Relaxed structures: P-3m1 ZrSe2(0001) on P-3c1 Mg4Nb2O9(0001)

7 cells of ZrSe2(0001) on 4 of Mg4Nb2O9(0001), with [41-50] along [11-20]; the film is strained by +2.3% and +2.3% in the plane and −1.1% along its normal. The learned potential PET-MAD placed the film on the substrate, for up to three pairs of terminations. DFT then relaxed up to 6 Å on each side of the interface, with the rest of the substrate held and the rest of the film rigid, and the same atoms of each slab alone.

The interface (48 Mg, 24 Nb, 108 O, 56 Se and 28 Zr atoms), relaxed in r2SCAN+rVV10:
264
Lattice="10.2757 0 0 -5.1378 8.899 0 0 0 57.6" pbc="T T F"
Mg -0.002 2.964 7.116
Mg 5.136 2.964 7.116
Mg -2.571 7.414 7.116
Mg 2.567 7.414 7.116
O 1.679 0.129 7.464
O 6.816 0.129 7.464
O 4.184 1.386 7.461
O 9.321 1.386 7.461
O 1.841 2.925 7.465
O 6.979 2.925 7.465
O -0.89 4.578 7.464
O 4.247 4.578 7.464
O 1.615 5.835 7.461
O 6.753 5.835 7.461
O -0.728 7.375 7.465
O 4.41 7.375 7.465
Nb 2.567 4.447 8.279
Nb 7.705 4.447 8.279
Nb -0.002 8.896 8.279
Nb 5.136 8.896 8.279
Mg 2.568 1.481 8.85
Mg 7.705 1.481 8.85
Mg -0.001 5.93 8.85
Mg 5.137 5.93 8.85
O 0.744 1.305 9.777
O 5.882 1.305 9.777
O -1.814 3.15 9.78
O 3.324 3.15 9.78
O 1.064 4.442 9.778
O 6.201 4.442 9.778
O -1.825 5.754 9.777
O 3.313 5.754 9.777
O -4.383 7.6 9.78
O 0.755 7.6 9.78
O -1.505 8.891 9.778
O 3.633 8.891 9.778
Mg -0.001 2.966 10.644
Mg 5.137 2.966 10.644
Mg -2.57 7.416 10.644
Mg 2.568 7.416 10.644
Nb 0 0 11.287
Nb 5.138 0 11.287
Nb -2.569 4.449 11.287
Nb 2.569 4.449 11.287
O -0.747 1.55 12.099
O 4.391 1.55 12.099
O 1.6 3.028 12.099
O 6.738 3.028 12.099
O -0.853 4.321 12.099
O 4.285 4.321 12.099
O -3.316 5.999 12.099
O 1.822 5.999 12.099
O -0.969 7.477 12.099
O 4.169 7.477 12.099
O -3.422 8.771 12.099
O 1.716 8.771 12.099
Mg 2.569 1.483 13.047
Mg 7.707 1.483 13.047
Mg 0 5.933 13.047
Mg 5.138 5.933 13.047
Mg 0 2.966 13.503
Mg 5.138 2.966 13.503
Mg -2.569 7.416 13.503
Mg 2.569 7.416 13.503
O 3.422 0.128 14.452
O 8.56 0.128 14.452
O 0.969 1.422 14.452
O 6.107 1.422 14.452
O 3.316 2.9 14.452
O 8.454 2.9 14.452
O 0.853 4.578 14.452
O 5.991 4.578 14.452
O -1.6 5.871 14.452
O 3.538 5.871 14.452
O 0.747 7.349 14.452
O 5.885 7.349 14.452
Nb 0 0 15.252
Nb 5.138 0 15.252
Nb -2.569 4.449 15.252
Nb 2.569 4.449 15.252
Mg 2.569 1.483 15.943
Mg 7.707 1.483 15.943
Mg 0 5.933 15.943
Mg 5.138 5.933 15.943
O 1.491 0 16.76
O 6.629 0 16.76
O -0.746 1.291 16.76
O 4.392 1.291 16.76
O 1.823 3.158 16.76
O 6.961 3.158 16.76
O -1.078 4.449 16.76
O 4.06 4.449 16.76
O -3.314 5.741 16.76
O 1.823 5.741 16.76
O -0.746 7.608 16.76
O 4.392 7.608 16.76
Mg 0 2.966 17.577
Mg 5.138 2.966 17.577
Mg -2.569 7.416 17.577
Mg 2.569 7.416 17.577
Nb 0 0 18.269
Nb 5.138 0 18.269
Nb -2.569 4.449 18.269
Nb 2.569 4.449 18.269
O 0.747 1.55 19.068
O 5.885 1.55 19.068
O -1.6 3.028 19.068
O 3.538 3.028 19.068
O 0.853 4.321 19.068
O 5.991 4.321 19.068
O -1.822 5.999 19.068
O 3.316 5.999 19.068
O -4.169 7.477 19.068
O 0.969 7.477 19.068
O -1.716 8.771 19.068
O 3.422 8.771 19.068
Mg 2.569 1.483 20.017
Mg 7.707 1.483 20.017
Mg 0 5.933 20.017
Mg 5.138 5.933 20.017
Mg 0 2.966 20.473
Mg 5.138 2.966 20.473
Mg -2.569 7.416 20.473
Mg 2.569 7.416 20.473
O 1.716 0.128 21.422
O 6.853 0.128 21.422
O 4.169 1.422 21.422
O 9.307 1.422 21.422
O 1.822 2.9 21.422
O 6.96 2.9 21.422
O -0.853 4.578 21.422
O 4.285 4.578 21.422
O 1.6 5.871 21.422
O 6.738 5.871 21.422
O -0.747 7.349 21.422
O 4.391 7.349 21.422
Nb 0.003 0 22.23
Nb 2.569 4.449 22.235
Nb -2.57 4.452 22.231
Nb -0.002 8.896 22.23
Mg 2.567 1.49 22.884
Mg 7.707 1.483 22.877
Mg 0.006 5.931 22.884
Mg 5.133 5.928 22.884
O 3.633 0.01 23.726
O 0.749 1.303 23.738
O 3.321 3.148 23.745
O 1.064 4.449 23.745
O 6.204 4.447 23.738
O -1.809 5.747 23.727
O 3.32 5.753 23.745
O 0.754 7.6 23.738
O 5.881 7.591 23.727
O 8.761 0.004 23.754
O 5.897 1.31 23.754
O 8.46 3.136 23.755
Mg 0.008 2.963 24.699
Mg 5.136 2.976 24.7
Mg -2.569 7.416 24.655
Mg 2.561 7.412 24.7
Nb 5.131 0.013 25.226
Nb -2.557 4.449 25.227
Nb 2.568 4.451 25.238
Nb 5.131 8.887 25.227
O -3.288 5.976 26.012
O -0.963 7.513 26.01
O -3.457 8.758 26.012
O -0.712 1.503 26.084
O 4.391 1.517 26.067
O 1.623 3.062 26.067
O 6.761 3.08 26.085
O -0.884 4.336 26.067
O 4.243 4.326 26.068
O 1.837 5.964 26.068
O 4.196 7.496 26.068
O 1.657 8.767 26.083
Mg 7.708 1.484 26.386
Mg 2.547 1.469 26.456
Mg 5.16 5.923 26.459
Mg -0.005 5.957 26.456
Se 1.79 0.654 29.141
Se 5.462 1.916 29.124
Se -1.156 3.188 29.123
Se 2.522 4.462 29.132
Se 6.184 5.732 29.143
Se -0.411 6.997 29.142
Se 3.256 8.282 29.123
Zr 1.039 2.79 30.646
Zr 4.708 4.012 30.649
Zr 1.815 6.581 30.648
Zr 4.008 0.235 30.665
Zr 7.658 1.495 30.663
Zr -1.881 5.286 30.668
Zr 5.436 7.863 30.667
Se -0.408 1.078 32.188
Se 3.25 2.336 32.184
Se 6.914 3.616 32.189
Se 0.317 4.889 32.184
Se 3.995 6.155 32.184
Se -2.617 7.426 32.165
Se 1.054 8.688 32.189
Se 1.781 0.649 35.239
Se 5.451 1.92 35.239
Se -1.155 3.191 35.239
Se 2.515 4.463 35.239
Se 6.185 5.734 35.239
Se -0.421 7.005 35.239
Se 3.249 8.276 35.239
Zr 3.983 0.228 36.769
Zr 7.653 1.499 36.769
Zr 1.047 2.771 36.769
Zr 4.717 4.042 36.769
Zr -1.889 5.313 36.769
Zr 1.781 6.584 36.769
Zr 5.451 7.856 36.769
Se -0.422 1.074 38.298
Se 3.248 2.345 38.298
Se 6.917 3.616 38.298
Se 0.312 4.888 38.298
Se 3.982 6.159 38.298
Se -2.624 7.43 38.298
Se 1.046 8.702 38.298
Se 1.781 0.649 41.361
Se 5.451 1.92 41.361
Se -1.155 3.191 41.361
Se 2.515 4.463 41.361
Se 6.185 5.734 41.361
Se -0.421 7.005 41.361
Se 3.249 8.276 41.361
Zr 3.983 0.228 42.891
Zr 7.653 1.499 42.891
Zr 1.047 2.771 42.891
Zr 4.717 4.042 42.891
Zr -1.889 5.313 42.891
Zr 1.781 6.584 42.891
Zr 5.451 7.856 42.891
Se -0.422 1.074 44.42
Se 3.248 2.345 44.42
Se 6.917 3.616 44.42
Se 0.312 4.888 44.42
Se 3.982 6.159 44.42
Se -2.624 7.43 44.42
Se 1.046 8.702 44.42
Se 1.779 0.648 47.441
Se 5.449 1.919 47.441
Se -1.157 3.19 47.441
Se 2.513 4.462 47.441
Se 6.183 5.733 47.441
Se -0.423 7.004 47.441
Se 3.247 8.275 47.441
Zr 3.988 0.221 48.958
Zr 7.658 1.492 48.958
Zr 1.052 2.763 48.958
Zr 4.722 4.034 48.958
Zr -1.884 5.306 48.958
Zr 1.786 6.577 48.958
Zr 5.456 7.848 48.958
Se -0.422 1.076 50.477
Se 3.248 2.347 50.477
Se 6.918 3.618 50.477
Se 0.312 4.889 50.477
Se 3.982 6.161 50.477
Se -2.624 7.432 50.477
Se 1.046 8.703 50.477

The strained slab of P-3m1 ZrSe2(0001) alone (56 Se and 28 Zr atoms), relaxed in r2SCAN+rVV10:
84
Lattice="10.2757 0 0 -5.1378 8.899 0 0 0 34.56" pbc="T T F"
Se 1.772 0.646 6.632
Se 5.442 1.918 6.632
Se -1.164 3.189 6.632
Se 2.506 4.46 6.632
Se 6.176 5.732 6.632
Se -0.43 7.003 6.632
Se 3.24 8.274 6.632
Zr 3.976 0.219 8.153
Zr 7.645 1.49 8.153
Zr 1.04 2.762 8.153
Zr 4.709 4.033 8.153
Zr -1.896 5.304 8.153
Zr 1.774 6.575 8.153
Zr 5.443 7.847 8.153
Se -0.43 1.071 9.671
Se 3.239 2.342 9.671
Se 6.909 3.614 9.671
Se 0.304 4.885 9.671
Se 3.973 6.156 9.671
Se -2.632 7.427 9.671
Se 1.038 8.699 9.671
Se 1.773 0.646 12.691
Se 5.443 1.917 12.691
Se -1.163 3.188 12.691
Se 2.507 4.459 12.691
Se 6.177 5.731 12.691
Se -0.429 7.002 12.691
Se 3.241 8.273 12.691
Zr 3.975 0.225 14.221
Zr 7.644 1.496 14.221
Zr 1.039 2.767 14.221
Zr 4.709 4.039 14.221
Zr -1.897 5.31 14.221
Zr 1.773 6.581 14.221
Zr 5.442 7.853 14.221
Se -0.431 1.071 15.749
Se 3.239 2.342 15.749
Se 6.909 3.613 15.749
Se 0.303 4.885 15.749
Se 3.973 6.156 15.749
Se -2.633 7.427 15.749
Se 1.037 8.698 15.749
Se 1.773 0.646 18.813
Se 5.443 1.917 18.813
Se -1.163 3.188 18.813
Se 2.507 4.459 18.813
Se 6.177 5.731 18.813
Se -0.429 7.002 18.813
Se 3.241 8.273 18.813
Zr 3.975 0.225 20.343
Zr 7.644 1.496 20.343
Zr 1.039 2.767 20.343
Zr 4.709 4.039 20.343
Zr -1.897 5.31 20.343
Zr 1.773 6.581 20.343
Zr 5.442 7.853 20.343
Se -0.431 1.071 21.872
Se 3.239 2.342 21.872
Se 6.909 3.613 21.872
Se 0.303 4.885 21.872
Se 3.973 6.156 21.872
Se -2.633 7.427 21.872
Se 1.037 8.698 21.872
Se 1.771 0.645 24.893
Se 5.441 1.916 24.893
Se -1.165 3.187 24.893
Se 2.505 4.458 24.893
Se 6.175 5.73 24.893
Se -0.431 7.001 24.893
Se 3.239 8.272 24.893
Zr 3.98 0.217 26.41
Zr 7.65 1.488 26.41
Zr 1.044 2.76 26.41
Zr 4.714 4.031 26.41
Zr -1.892 5.302 26.41
Zr 1.778 6.574 26.41
Zr 5.448 7.845 26.41
Se -0.431 1.072 27.928
Se 3.239 2.344 27.928
Se 6.909 3.615 27.928
Se 0.303 4.886 27.928
Se 3.973 6.157 27.928
Se -2.633 7.429 27.928
Se 1.037 8.7 27.928
